Relaxed crystal structures

ScIn(PO4)2 (I-4m2), relaxed in HSE06:
{"group": "I-4m2", "cell": {"a": 6.657, "c": 5.83}, "sites": [["Sc", "2a", 0, 0, 0], ["In", "2c", 0, 0.5, 0.25], ["P", "2b", 0, 0, 0.5], ["P", "2d", 0, 0.5, 0.75], ["O", "8i", 0.1763, 0, 0.67], ["O", "8i", 0.3197, 0, 0.0846]]}

YIn(PO4)2 (I-4m2), relaxed in HSE06:
{"group": "I-4m2", "cell": {"a": 6.831, "c": 5.929}, "sites": [["Y", "2a", 0, 0, 0], ["In", "2c", 0, 0.5, 0.25], ["P", "2b", 0, 0, 0.5], ["P", "2d", 0, 0.5, 0.75], ["O", "8i", 0.1765, 0, 0.6617], ["O", "8i", 0.3265, 0, 0.0846]]}

Rb2CaP2O6 (R-3m), relaxed in HSE06:
{"group": "R-3m", "cell": {"a": 5.892, "c": 17.252}, "sites": [["Rb", "6c", 0, 0, 0.2279], ["Ca", "3a", 0, 0, 0], ["P", "6c", 0, 0, 0.4365], ["O", "18h", 0.1439, 0.8561, 0.5884]]}
